Relaxed crystal structures

LiF (P63mc), relaxed in r2SCANh:
{"group": "P6_3mc", "cell": {"a": 3.074, "c": 4.772}, "sites": [["Li", "2b", "1/3", "2/3", 0], ["F", "2b", "1/3", "2/3", 0.3899]]}

AgCl (P63/mmc), relaxed in r2SCAN:
{"group": "P6_3/mmc", "cell": {"a": 4.524, "c": 5.71}, "sites": [["Ag", "2c", "1/3", "2/3", 0.25], ["Cl", "2d", "1/3", "2/3", 0.75]]}
